Relaxed crystal structures

LaCo2Si2 (I4/mmm), relaxed in PBE:
{"group": "I4/mmm", "cell": {"a": 3.969, "c": 10.244}, "sites": [["La", "2a", 0, 0, 0], ["Co", "4d", 0, 0.5, 0.25], ["Si", "4e", 0, 0, 0.3621]]}

LaBe2Si2 (I4/mmm), relaxed in PBE:
{"group": "I4/mmm", "cell": {"a": 4.048, "c": 9.778}, "sites": [["La", "2a", 0, 0, 0], ["Be", "4d", 0, 0.5, 0.25], ["Si", "4e", 0, 0, 0.3716]]}

YCo2Si2 (I4/mmm), relaxed in PBE:
{"group": "I4/mmm", "cell": {"a": 3.875, "c": 9.774}, "sites": [["Y", "2a", 0, 0, 0], ["Co", "4d", 0, 0.5, 0.25], ["Si", "4e", 0, 0, 0.3715]]}

CaCo2Si2 (I4/mmm), relaxed in PBE:
{"group": "I4/mmm", "cell": {"a": 3.892, "c": 9.923}, "sites": [["Ca", "2a", 0, 0, 0], ["Co", "4d", 0, 0.5, 0.25], ["Si", "4e", 0, 0, 0.3679]]}
